Relaxed structures from a DFT study of an adlayer of N(CH3)3 on Ir(111)

They can include metastable forms and reference structures, such as a clean host or a free molecule. Learned potentials proposed many of the starting structures, and made any amorphous part.

A slab (C3H9Ir96N), relaxed in rev-vdW-DF2 with the first 64 atoms held:
109
Lattice="10.9144 0 0 -5.4572 9.4522 0 0 0 27.5" pbc="T T F"
Ir 1.364 0.788 6
Ir 4.093 0.788 6
Ir 6.822 0.788 6
Ir 9.55 0.788 6
Ir 0 3.151 6
Ir 2.729 3.151 6
Ir 5.457 3.151 6
Ir 8.186 3.151 6
Ir -1.364 5.514 6
Ir 1.364 5.514 6
Ir 4.093 5.514 6
Ir 6.822 5.514 6
Ir -2.729 7.877 6
Ir 0 7.877 6
Ir 2.729 7.877 6
Ir 5.457 7.877 6
Ir 0 0 8.228
Ir 2.729 0 8.228
Ir 5.457 0 8.228
Ir 8.186 0 8.228
Ir -1.364 2.363 8.228
Ir 1.364 2.363 8.228
Ir 4.093 2.363 8.228
Ir 6.822 2.363 8.228
Ir -2.729 4.726 8.228
Ir 0 4.726 8.228
Ir 2.729 4.726 8.228
Ir 5.457 4.726 8.228
Ir -4.093 7.089 8.228
Ir -1.364 7.089 8.228
Ir 1.364 7.089 8.228
Ir 4.093 7.089 8.228
Ir 0 1.575 10.456
Ir 2.729 1.575 10.456
Ir 5.457 1.575 10.456
Ir 8.186 1.575 10.456
Ir -1.364 3.938 10.456
Ir 1.364 3.938 10.456
Ir 4.093 3.938 10.456
Ir 6.822 3.938 10.456
Ir -2.729 6.301 10.456
Ir 0 6.301 10.456
Ir 2.729 6.301 10.456
Ir 5.457 6.301 10.456
Ir -4.093 8.665 10.456
Ir -1.364 8.665 10.456
Ir 1.364 8.665 10.456
Ir 4.093 8.665 10.456
Ir 1.364 0.788 12.684
Ir 4.093 0.788 12.684
Ir 6.822 0.788 12.684
Ir 9.55 0.788 12.684
Ir 0 3.151 12.684
Ir 2.729 3.151 12.684
Ir 5.457 3.151 12.684
Ir 8.186 3.151 12.684
Ir -1.364 5.514 12.684
Ir 1.364 5.514 12.684
Ir 4.093 5.514 12.684
Ir 6.822 5.514 12.684
Ir -2.729 7.877 12.684
Ir 0 7.877 12.684
Ir 2.729 7.877 12.684
Ir 5.457 7.877 12.684
Ir 0.007 0 14.898
Ir 2.732 -0.001 14.898
Ir -1.356 2.362 14.896
Ir 1.369 2.376 14.928
Ir 4.093 2.363 14.896
Ir 6.825 2.36 14.9
Ir -2.723 4.725 14.9
Ir 0.016 4.717 14.926
Ir 2.72 4.715 14.928
Ir 5.459 4.724 14.898
Ir -4.089 7.087 14.895
Ir -1.36 7.085 14.9
Ir 1.369 7.082 14.896
Ir 4.097 7.083 14.898
Ir 2.733 9.45 14.9
Ir 0.005 9.451 14.9
Ir -0.005 1.556 17.073
Ir 2.757 1.551 17.074
Ir 5.471 1.568 17.086
Ir 8.196 1.566 17.083
Ir -1.373 3.924 17.074
Ir 4.128 3.926 17.074
Ir 6.834 3.932 17.083
Ir -2.72 6.296 17.082
Ir 0.008 6.316 17.075
Ir 2.743 6.316 17.072
Ir 5.471 6.295 17.08
Ir -4.08 8.655 17.08
Ir -1.353 8.657 17.083
Ir 1.377 8.66 17.083
Ir 4.107 8.657 17.087
Ir 1.377 3.931 17.237
N 1.381 3.929 19.5
H 0.502 2.003 19.69
H 2.292 2.019 19.689
H -0.73 4.097 19.691
H 3.488 4.13 19.691
H 0.153 5.654 19.693
H 2.582 5.673 19.687
C 1.393 2.544 20.042
C 0.176 4.612 20.044
C 2.575 4.632 20.042
H 1.393 2.586 21.146
H 0.213 4.589 21.148
H 2.537 4.613 21.146

A slab (C3H9Ir96N), relaxed in rev-vdW-DF2 with the first 64 atoms held:
109
Lattice="10.9144 0 0 -5.4572 9.4522 0 0 0 27.5" pbc="T T F"
Ir 1.364 0.788 6
Ir 4.093 0.788 6
Ir 6.822 0.788 6
Ir 9.55 0.788 6
Ir 0 3.151 6
Ir 2.729 3.151 6
Ir 5.457 3.151 6
Ir 8.186 3.151 6
Ir -1.364 5.514 6
Ir 1.364 5.514 6
Ir 4.093 5.514 6
Ir 6.822 5.514 6
Ir -2.729 7.877 6
Ir 0 7.877 6
Ir 2.729 7.877 6
Ir 5.457 7.877 6
Ir 0 0 8.228
Ir 2.729 0 8.228
Ir 5.457 0 8.228
Ir 8.186 0 8.228
Ir -1.364 2.363 8.228
Ir 1.364 2.363 8.228
Ir 4.093 2.363 8.228
Ir 6.822 2.363 8.228
Ir -2.729 4.726 8.228
Ir 0 4.726 8.228
Ir 2.729 4.726 8.228
Ir 5.457 4.726 8.228
Ir -4.093 7.089 8.228
Ir -1.364 7.089 8.228
Ir 1.364 7.089 8.228
Ir 4.093 7.089 8.228
Ir 0 1.575 10.456
Ir 2.729 1.575 10.456
Ir 5.457 1.575 10.456
Ir 8.186 1.575 10.456
Ir -1.364 3.938 10.456
Ir 1.364 3.938 10.456
Ir 4.093 3.938 10.456
Ir 6.822 3.938 10.456
Ir -2.729 6.301 10.456
Ir 0 6.301 10.456
Ir 2.729 6.301 10.456
Ir 5.457 6.301 10.456
Ir -4.093 8.665 10.456
Ir -1.364 8.665 10.456
Ir 1.364 8.665 10.456
Ir 4.093 8.665 10.456
Ir 1.364 0.788 12.684
Ir 4.093 0.788 12.684
Ir 6.822 0.788 12.684
Ir 9.55 0.788 12.684
Ir 0 3.151 12.684
Ir 2.729 3.151 12.684
Ir 5.457 3.151 12.684
Ir 8.186 3.151 12.684
Ir -1.364 5.514 12.684
Ir 1.364 5.514 12.684
Ir 4.093 5.514 12.684
Ir 6.822 5.514 12.684
Ir -2.729 7.877 12.684
Ir 0 7.877 12.684
Ir 2.729 7.877 12.684
Ir 5.457 7.877 12.684
Ir -1.36 2.361 14.9
Ir 1.369 2.361 14.9
Ir 4.1 2.363 14.898
Ir 6.825 2.363 14.898
Ir -2.728 4.726 14.896
Ir 0.004 4.723 14.9
Ir 2.737 4.725 14.896
Ir 5.462 4.739 14.928
Ir -1.362 7.087 14.898
Ir 1.37 7.088 14.9
Ir 4.109 7.08 14.926
Ir 6.813 7.078 14.928
Ir -5.453 9.446 14.896
Ir -2.725 9.446 14.898
Ir 0.004 9.45 14.895
Ir 2.733 9.448 14.9
Ir 0.013 1.571 17.082
Ir 2.742 1.568 17.087
Ir 5.47 1.566 17.08
Ir 8.198 1.568 17.083
Ir -1.351 3.931 17.085
Ir 1.375 3.929 17.083
Ir 4.088 3.919 17.073
Ir 6.85 3.914 17.074
Ir -2.694 6.289 17.074
Ir 0.012 6.295 17.083
Ir 2.72 6.287 17.074
Ir -4.079 8.679 17.072
Ir -1.35 8.658 17.08
Ir 1.373 8.659 17.082
Ir 4.101 8.679 17.075
Ir 5.47 6.294 17.237
N 5.473 6.292 19.5
H 4.621 4.354 19.692
H 6.41 4.394 19.687
H 3.361 6.431 19.689
H -3.337 6.521 19.693
H 4.222 7.999 19.695
H -4.264 8.052 19.685
C 5.505 4.907 20.042
C 4.259 6.957 20.044
C 6.657 7.011 20.042
H 5.507 4.949 21.146
H 4.295 6.932 21.148
H 6.618 6.995 21.146

A slab (C6H18Ir96N2), relaxed in rev-vdW-DF2 with the first 64 atoms held:
122
Lattice="10.9144 0 0 -5.4572 9.4522 0 0 0 27.5" pbc="T T F"
Ir 1.364 0.788 6
Ir 4.093 0.788 6
Ir 6.822 0.788 6
Ir 9.55 0.788 6
Ir 0 3.151 6
Ir 2.729 3.151 6
Ir 5.457 3.151 6
Ir 8.186 3.151 6
Ir -1.364 5.514 6
Ir 1.364 5.514 6
Ir 4.093 5.514 6
Ir 6.822 5.514 6
Ir -2.729 7.877 6
Ir 0 7.877 6
Ir 2.729 7.877 6
Ir 5.457 7.877 6
Ir 0 0 8.228
Ir 2.729 0 8.228
Ir 5.457 0 8.228
Ir 8.186 0 8.228
Ir -1.364 2.363 8.228
Ir 1.364 2.363 8.228
Ir 4.093 2.363 8.228
Ir 6.822 2.363 8.228
Ir -2.729 4.726 8.228
Ir 0 4.726 8.228
Ir 2.729 4.726 8.228
Ir 5.457 4.726 8.228
Ir -4.093 7.089 8.228
Ir -1.364 7.089 8.228
Ir 1.364 7.089 8.228
Ir 4.093 7.089 8.228
Ir 0 1.575 10.456
Ir 2.729 1.575 10.456
Ir 5.457 1.575 10.456
Ir 8.186 1.575 10.456
Ir -1.364 3.938 10.456
Ir 1.364 3.938 10.456
Ir 4.093 3.938 10.456
Ir 6.822 3.938 10.456
Ir -2.729 6.301 10.456
Ir 0 6.301 10.456
Ir 2.729 6.301 10.456
Ir 5.457 6.301 10.456
Ir -4.093 8.665 10.456
Ir -1.364 8.665 10.456
Ir 1.364 8.665 10.456
Ir 4.093 8.665 10.456
Ir 1.364 0.788 12.684
Ir 4.093 0.788 12.684
Ir 6.822 0.788 12.684
Ir 9.55 0.788 12.684
Ir 0 3.151 12.684
Ir 2.729 3.151 12.684
Ir 5.457 3.151 12.684
Ir 8.186 3.151 12.684
Ir -1.364 5.514 12.684
Ir 1.364 5.514 12.684
Ir 4.093 5.514 12.684
Ir 6.822 5.514 12.684
Ir -2.729 7.877 12.684
Ir 0 7.877 12.684
Ir 2.729 7.877 12.684
Ir 5.457 7.877 12.684
Ir 0.004 0.01 14.918
Ir 2.732 0.005 14.895
Ir 5.458 0 14.894
Ir -1.351 2.354 14.919
Ir 1.355 2.351 14.933
Ir 4.093 2.378 14.93
Ir 6.82 2.363 14.89
Ir -2.723 4.724 14.892
Ir 0.008 4.719 14.897
Ir 2.743 4.711 14.924
Ir 5.452 4.718 14.915
Ir -4.086 7.086 14.89
Ir -1.358 7.089 14.893
Ir 1.368 7.084 14.895
Ir 4.099 7.083 14.885
Ir 2.735 9.451 14.889
Ir 2.739 1.559 17.077
Ir 5.477 1.553 17.075
Ir 8.171 1.567 17.064
Ir -1.354 3.948 17.076
Ir 1.367 3.936 17.078
Ir 6.859 3.928 17.061
Ir -2.713 6.295 17.076
Ir 0.011 6.297 17.081
Ir 2.733 6.313 17.071
Ir 5.475 6.319 17.061
Ir -4.068 8.64 17.071
Ir 4.089 8.639 17.061
Ir -1.352 8.657 17.082
Ir 1.37 8.655 17.076
Ir -0.009 1.55 17.236
Ir 4.126 3.947 17.23
N -0.167 1.429 19.541
N 4.285 4.062 19.537
H 8.633 1.622 19.614
H 6.399 3.867 19.611
H 5.798 5.549 19.633
H 3.778 9.392 19.632
H 3.477 6.01 19.713
H -4.813 8.933 19.708
H 1.846 0.787 19.771
H 4.847 2.033 19.768
H 3.095 2.338 19.776
H 1.021 3.154 19.787
H -0.731 3.456 19.777
H 2.273 4.707 19.762
C 9.42 0.957 20.005
C 5.613 4.531 20.004
C 0.842 0.492 20.094
C 4.063 2.719 20.12
C 0.053 2.77 20.128
C 3.275 4.998 20.092
H 9.399 0.963 21.112
H 5.633 4.521 21.111
H 0.778 0.491 21.199
H 0.034 2.702 21.233
H 4.08 2.783 21.225
H 3.334 4.991 21.197

A slab (C6H18Ir96N2), relaxed in rev-vdW-DF2 with the first 64 atoms held:
122
Lattice="10.9144 0 0 -5.4572 9.4522 0 0 0 27.5" pbc="T T F"
Ir 1.364 0.788 6
Ir 4.093 0.788 6
Ir 6.822 0.788 6
Ir 9.55 0.788 6
Ir 0 3.151 6
Ir 2.729 3.151 6
Ir 5.457 3.151 6
Ir 8.186 3.151 6
Ir -1.364 5.514 6
Ir 1.364 5.514 6
Ir 4.093 5.514 6
Ir 6.822 5.514 6
Ir -2.729 7.877 6
Ir 0 7.877 6
Ir 2.729 7.877 6
Ir 5.457 7.877 6
Ir 0 0 8.228
Ir 2.729 0 8.228
Ir 5.457 0 8.228
Ir 8.186 0 8.228
Ir -1.364 2.363 8.228
Ir 1.364 2.363 8.228
Ir 4.093 2.363 8.228
Ir 6.822 2.363 8.228
Ir -2.729 4.726 8.228
Ir 0 4.726 8.228
Ir 2.729 4.726 8.228
Ir 5.457 4.726 8.228
Ir -4.093 7.089 8.228
Ir -1.364 7.089 8.228
Ir 1.364 7.089 8.228
Ir 4.093 7.089 8.228
Ir 0 1.575 10.456
Ir 2.729 1.575 10.456
Ir 5.457 1.575 10.456
Ir 8.186 1.575 10.456
Ir -1.364 3.938 10.456
Ir 1.364 3.938 10.456
Ir 4.093 3.938 10.456
Ir 6.822 3.938 10.456
Ir -2.729 6.301 10.456
Ir 0 6.301 10.456
Ir 2.729 6.301 10.456
Ir 5.457 6.301 10.456
Ir -4.093 8.665 10.456
Ir -1.364 8.665 10.456
Ir 1.364 8.665 10.456
Ir 4.093 8.665 10.456
Ir 1.364 0.788 12.684
Ir 4.093 0.788 12.684
Ir 6.822 0.788 12.684
Ir 9.55 0.788 12.684
Ir 0 3.151 12.684
Ir 2.729 3.151 12.684
Ir 5.457 3.151 12.684
Ir 8.186 3.151 12.684
Ir -1.364 5.514 12.684
Ir 1.364 5.514 12.684
Ir 4.093 5.514 12.684
Ir 6.822 5.514 12.684
Ir -2.729 7.877 12.684
Ir 0 7.877 12.684
Ir 2.729 7.877 12.684
Ir 5.457 7.877 12.684
Ir 0.005 0 14.891
Ir -1.358 2.362 14.891
Ir 1.371 2.363 14.894
Ir 4.097 2.357 14.896
Ir 6.827 2.356 14.888
Ir -2.723 4.737 14.921
Ir 0.004 4.731 14.895
Ir 2.73 4.724 14.894
Ir 5.464 4.725 14.889
Ir -4.081 7.079 14.917
Ir -1.374 7.078 14.933
Ir 1.364 7.102 14.927
Ir 4.092 7.09 14.888
Ir -2.72 9.445 14.897
Ir 0.017 9.436 14.926
Ir 2.724 9.443 14.915
Ir 0.014 1.572 17.076
Ir 2.74 1.571 17.081
Ir 5.462 1.582 17.08
Ir 8.202 1.593 17.058
Ir -1.338 3.919 17.079
Ir 1.377 3.931 17.082
Ir 4.101 3.926 17.077
Ir 6.819 3.912 17.058
Ir 0.014 6.288 17.078
Ir 2.752 6.276 17.067
Ir 5.442 6.291 17.067
Ir -4.088 8.677 17.069
Ir -1.365 8.662 17.078
Ir 4.131 8.655 17.065
Ir -2.743 6.284 17.236
Ir 1.403 8.666 17.23
N -2.921 6.2 19.54
N 1.582 8.744 19.537
H 7.913 1.227 19.61
H 7.112 4.269 19.606
H 5.951 5.627 19.639
H 3.623 9.326 19.636
H 2.879 7.08 19.711
H -4.211 7.869 19.714
H 5.552 0.78 19.769
H -1.44 4.704 19.772
H -0.833 6.375 19.784
H 1.15 6.675 19.759
H -2.481 8.267 19.77
H -0.504 8.559 19.776
C 8.102 0.215 20.004
C 6.928 5.279 20.005
C -1.645 5.725 20.125
C 1.898 7.404 20.09
C -3.233 7.54 20.096
C 0.305 9.212 20.121
H 8.102 0.24 21.111
H 6.929 5.251 21.112
H -1.712 5.741 21.23
H -3.259 7.484 21.201
H 1.922 7.456 21.195
H 0.369 9.194 21.226

A slab (C6H18Ir96N2), relaxed in rev-vdW-DF2 with the first 64 atoms held:
122
Lattice="10.9144 0 0 -5.4572 9.4522 0 0 0 27.5" pbc="T T F"
Ir 1.364 0.788 6
Ir 4.093 0.788 6
Ir 6.822 0.788 6
Ir 9.55 0.788 6
Ir 0 3.151 6
Ir 2.729 3.151 6
Ir 5.457 3.151 6
Ir 8.186 3.151 6
Ir -1.364 5.514 6
Ir 1.364 5.514 6
Ir 4.093 5.514 6
Ir 6.822 5.514 6
Ir -2.729 7.877 6
Ir 0 7.877 6
Ir 2.729 7.877 6
Ir 5.457 7.877 6
Ir 0 0 8.228
Ir 2.729 0 8.228
Ir 5.457 0 8.228
Ir 8.186 0 8.228
Ir -1.364 2.363 8.228
Ir 1.364 2.363 8.228
Ir 4.093 2.363 8.228
Ir 6.822 2.363 8.228
Ir -2.729 4.726 8.228
Ir 0 4.726 8.228
Ir 2.729 4.726 8.228
Ir 5.457 4.726 8.228
Ir -4.093 7.089 8.228
Ir -1.364 7.089 8.228
Ir 1.364 7.089 8.228
Ir 4.093 7.089 8.228
Ir 0 1.575 10.456
Ir 2.729 1.575 10.456
Ir 5.457 1.575 10.456
Ir 8.186 1.575 10.456
Ir -1.364 3.938 10.456
Ir 1.364 3.938 10.456
Ir 4.093 3.938 10.456
Ir 6.822 3.938 10.456
Ir -2.729 6.301 10.456
Ir 0 6.301 10.456
Ir 2.729 6.301 10.456
Ir 5.457 6.301 10.456
Ir -4.093 8.665 10.456
Ir -1.364 8.665 10.456
Ir 1.364 8.665 10.456
Ir 4.093 8.665 10.456
Ir 1.364 0.788 12.684
Ir 4.093 0.788 12.684
Ir 6.822 0.788 12.684
Ir 9.55 0.788 12.684
Ir 0 3.151 12.684
Ir 2.729 3.151 12.684
Ir 5.457 3.151 12.684
Ir 8.186 3.151 12.684
Ir -1.364 5.514 12.684
Ir 1.364 5.514 12.684
Ir 4.093 5.514 12.684
Ir 6.822 5.514 12.684
Ir -2.729 7.877 12.684
Ir 0 7.877 12.684
Ir 2.729 7.877 12.684
Ir 5.457 7.877 12.684
Ir 0.004 0.01 14.918
Ir 2.732 0.005 14.895
Ir 5.458 0 14.894
Ir -1.351 2.354 14.919
Ir 1.354 2.351 14.934
Ir 4.093 2.378 14.93
Ir 6.82 2.363 14.89
Ir -2.722 4.724 14.892
Ir 0.009 4.719 14.897
Ir 2.743 4.71 14.924
Ir 5.452 4.718 14.914
Ir -4.086 7.086 14.89
Ir -1.358 7.089 14.893
Ir 1.368 7.083 14.895
Ir 4.099 7.082 14.885
Ir 2.735 9.451 14.889
Ir 2.739 1.559 17.078
Ir 5.477 1.553 17.075
Ir 8.171 1.567 17.064
Ir -1.354 3.948 17.076
Ir 1.367 3.936 17.078
Ir 6.859 3.928 17.062
Ir -2.713 6.295 17.076
Ir 0.011 6.297 17.081
Ir 2.733 6.312 17.071
Ir 5.475 6.319 17.061
Ir -4.067 8.64 17.071
Ir 4.089 8.638 17.061
Ir -1.351 8.657 17.082
Ir 1.37 8.655 17.077
Ir -0.01 1.55 17.237
Ir 4.127 3.947 17.23
N -0.17 1.426 19.542
N 4.288 4.063 19.539
H 8.629 1.611 19.617
H 6.403 3.873 19.616
H 5.799 5.554 19.63
H 3.78 9.383 19.627
H 3.475 6.009 19.714
H -4.809 8.933 19.707
H 1.846 0.791 19.771
H 4.859 2.037 19.773
H 3.107 2.334 19.781
H 1.009 3.156 19.796
H -0.744 3.45 19.782
H 2.274 4.703 19.761
C 9.419 0.947 20.005
C 5.615 4.537 20.004
C 0.843 0.492 20.095
C 4.073 2.72 20.124
C 0.043 2.767 20.133
C 3.276 4.996 20.092
H 9.399 0.948 21.111
H 5.634 4.532 21.111
H 0.78 0.49 21.2
H 0.021 2.696 21.237
H 4.09 2.787 21.228
H 3.333 4.99 21.198

A slab (C6H18Ir96N2), relaxed in rev-vdW-DF2 with the first 64 atoms held:
122
Lattice="10.9144 0 0 -5.4572 9.4522 0 0 0 27.5" pbc="T T F"
Ir 1.364 0.788 6
Ir 4.093 0.788 6
Ir 6.822 0.788 6
Ir 9.55 0.788 6
Ir 0 3.151 6
Ir 2.729 3.151 6
Ir 5.457 3.151 6
Ir 8.186 3.151 6
Ir -1.364 5.514 6
Ir 1.364 5.514 6
Ir 4.093 5.514 6
Ir 6.822 5.514 6
Ir -2.729 7.877 6
Ir 0 7.877 6
Ir 2.729 7.877 6
Ir 5.457 7.877 6
Ir 0 0 8.228
Ir 2.729 0 8.228
Ir 5.457 0 8.228
Ir 8.186 0 8.228
Ir -1.364 2.363 8.228
Ir 1.364 2.363 8.228
Ir 4.093 2.363 8.228
Ir 6.822 2.363 8.228
Ir -2.729 4.726 8.228
Ir 0 4.726 8.228
Ir 2.729 4.726 8.228
Ir 5.457 4.726 8.228
Ir -4.093 7.089 8.228
Ir -1.364 7.089 8.228
Ir 1.364 7.089 8.228
Ir 4.093 7.089 8.228
Ir 0 1.575 10.456
Ir 2.729 1.575 10.456
Ir 5.457 1.575 10.456
Ir 8.186 1.575 10.456
Ir -1.364 3.938 10.456
Ir 1.364 3.938 10.456
Ir 4.093 3.938 10.456
Ir 6.822 3.938 10.456
Ir -2.729 6.301 10.456
Ir 0 6.301 10.456
Ir 2.729 6.301 10.456
Ir 5.457 6.301 10.456
Ir -4.093 8.665 10.456
Ir -1.364 8.665 10.456
Ir 1.364 8.665 10.456
Ir 4.093 8.665 10.456
Ir 1.364 0.788 12.684
Ir 4.093 0.788 12.684
Ir 6.822 0.788 12.684
Ir 9.55 0.788 12.684
Ir 0 3.151 12.684
Ir 2.729 3.151 12.684
Ir 5.457 3.151 12.684
Ir 8.186 3.151 12.684
Ir -1.364 5.514 12.684
Ir 1.364 5.514 12.684
Ir 4.093 5.514 12.684
Ir 6.822 5.514 12.684
Ir -2.729 7.877 12.684
Ir 0 7.877 12.684
Ir 2.729 7.877 12.684
Ir 5.457 7.877 12.684
Ir 0.005 0.014 14.933
Ir -1.35 2.358 14.917
Ir 1.357 2.353 14.921
Ir 4.097 2.358 14.891
Ir 6.824 2.359 14.891
Ir -2.73 4.726 14.888
Ir 0.004 4.721 14.889
Ir 2.737 4.725 14.888
Ir 5.463 4.735 14.915
Ir -1.362 7.089 14.894
Ir 1.372 7.089 14.896
Ir 4.115 7.082 14.927
Ir 6.81 7.083 14.928
Ir -2.731 9.447 14.895
Ir 0.004 9.446 14.894
Ir 2.739 9.448 14.897
Ir 2.758 1.563 17.079
Ir 5.468 1.565 17.076
Ir 8.177 1.564 17.068
Ir 4.086 3.916 17.058
Ir 6.849 3.91 17.065
Ir -1.363 3.957 17.067
Ir 1.386 3.953 17.059
Ir -2.695 6.294 17.067
Ir 0.015 6.301 17.076
Ir 2.725 6.293 17.08
Ir -4.074 8.66 17.078
Ir -1.351 8.658 17.082
Ir 1.374 8.656 17.081
Ir 4.095 8.666 17.078
Ir 0.007 1.596 17.237
Ir 5.476 6.267 17.23
N -0.016 1.796 19.54
N 5.502 6.073 19.536
H 1.198 3.538 19.607
H -0.563 3.846 19.632
H 6.039 4.02 19.633
H 4.281 4.335 19.611
H 8.806 2.06 19.713
H -3.321 5.803 19.71
H 9.34 0.368 19.767
H 2.024 1.279 19.773
H 3.464 6.598 19.768
H -3.851 7.497 19.756
H 4.602 7.963 19.78
H -4.565 9.361 19.792
C 0.233 3.183 20.003
C 5.248 4.687 20.003
C 1.04 0.94 20.128
C 9.585 1.384 20.095
C 6.816 6.482 20.089
C 4.449 6.934 20.121
H 0.253 3.199 21.11
H 5.23 4.675 21.111
H 0.994 0.995 21.233
H 9.618 1.434 21.2
H 6.783 6.438 21.194
H 4.497 6.884 21.227

A slab (C9H27Ir96N3), relaxed in rev-vdW-DF2 with the first 64 atoms held:
135
Lattice="10.9144 0 0 -5.4572 9.4522 0 0 0 27.5" pbc="T T F"
Ir 1.364 0.788 6
Ir 4.093 0.788 6
Ir 6.822 0.788 6
Ir 9.55 0.788 6
Ir 0 3.151 6
Ir 2.729 3.151 6
Ir 5.457 3.151 6
Ir 8.186 3.151 6
Ir -1.364 5.514 6
Ir 1.364 5.514 6
Ir 4.093 5.514 6
Ir 6.822 5.514 6
Ir -2.729 7.877 6
Ir 0 7.877 6
Ir 2.729 7.877 6
Ir 5.457 7.877 6
Ir 0 0 8.228
Ir 2.729 0 8.228
Ir 5.457 0 8.228
Ir 8.186 0 8.228
Ir -1.364 2.363 8.228
Ir 1.364 2.363 8.228
Ir 4.093 2.363 8.228
Ir 6.822 2.363 8.228
Ir -2.729 4.726 8.228
Ir 0 4.726 8.228
Ir 2.729 4.726 8.228
Ir 5.457 4.726 8.228
Ir -4.093 7.089 8.228
Ir -1.364 7.089 8.228
Ir 1.364 7.089 8.228
Ir 4.093 7.089 8.228
Ir 0 1.575 10.456
Ir 2.729 1.575 10.456
Ir 5.457 1.575 10.456
Ir 8.186 1.575 10.456
Ir -1.364 3.938 10.456
Ir 1.364 3.938 10.456
Ir 4.093 3.938 10.456
Ir 6.822 3.938 10.456
Ir -2.729 6.301 10.456
Ir 0 6.301 10.456
Ir 2.729 6.301 10.456
Ir 5.457 6.301 10.456
Ir -4.093 8.665 10.456
Ir -1.364 8.665 10.456
Ir 1.364 8.665 10.456
Ir 4.093 8.665 10.456
Ir 1.364 0.788 12.684
Ir 4.093 0.788 12.684
Ir 6.822 0.788 12.684
Ir 9.55 0.788 12.684
Ir 0 3.151 12.684
Ir 2.729 3.151 12.684
Ir 5.457 3.151 12.684
Ir 8.186 3.151 12.684
Ir -1.364 5.514 12.684
Ir 1.364 5.514 12.684
Ir 4.093 5.514 12.684
Ir 6.822 5.514 12.684
Ir -2.729 7.877 12.684
Ir 0 7.877 12.684
Ir 2.729 7.877 12.684
Ir 5.457 7.877 12.684
Ir 0.01 0.013 14.921
Ir 8.192 0.001 14.88
Ir 1.357 2.345 14.941
Ir -1.355 2.354 14.902
Ir 4.089 2.377 14.94
Ir 6.814 2.361 14.884
Ir -2.724 4.724 14.883
Ir 0.008 4.713 14.884
Ir 2.742 4.713 14.917
Ir 5.453 4.72 14.904
Ir -4.082 7.094 14.883
Ir -1.358 7.096 14.904
Ir 1.364 7.088 14.882
Ir 4.099 7.084 14.88
Ir -2.706 9.449 14.937
Ir -0.012 9.447 14.922
Ir 0.037 6.268 17.048
Ir 5.474 6.329 17.045
Ir 2.741 1.571 17.103
Ir 5.471 1.574 17.078
Ir 8.162 1.56 17.051
Ir 1.367 3.931 17.08
Ir 6.856 3.926 17.064
Ir -1.357 3.954 17.059
Ir -2.736 6.283 17.056
Ir 2.737 6.316 17.066
Ir -4.076 8.647 17.084
Ir 4.089 8.646 17.058
Ir 1.397 8.651 17.059
Ir -0.032 1.57 17.218
Ir 4.129 3.966 17.217
Ir -1.329 8.619 17.222
H 8.379 1.627 19.543
H 5.426 6.105 19.54
H -0.131 6.424 19.535
N -0.416 1.551 19.598
N 4.299 4.308 19.596
N -1.122 8.301 19.59
H -1.729 3.216 19.655
H 6.397 4.612 19.658
H 3.056 6.012 19.667
H -1.911 6.333 19.652
H 0.976 8.521 19.666
H 4.188 9.073 19.666
H 5.519 0.586 19.78
H 2.202 4.461 19.785
H -4.956 9.111 19.794
H 2.996 0.438 19.905
H 1.629 1.919 19.909
H 3.597 2.351 19.9
H 5.366 2.54 19.912
H 0.584 3.357 19.907
H -3.188 8.266 19.904
C 9.22 2.173 20.004
C 5.476 5.104 20.003
C -1.023 6.883 19.998
C 10.497 0.165 20.107
C 3.099 5.001 20.104
C 0.079 8.992 20.1
C 0.664 2.314 20.239
C 4.419 2.99 20.236
C -2.323 8.856 20.234
H 9.128 2.135 21.109
H 5.486 5.205 21.108
H -0.942 6.824 21.103
H 10.41 0.171 21.212
H 3.143 5.068 21.21
H 0.112 8.921 21.206
H 0.578 2.26 21.343
H 4.406 3.092 21.341
H -2.229 8.807 21.338
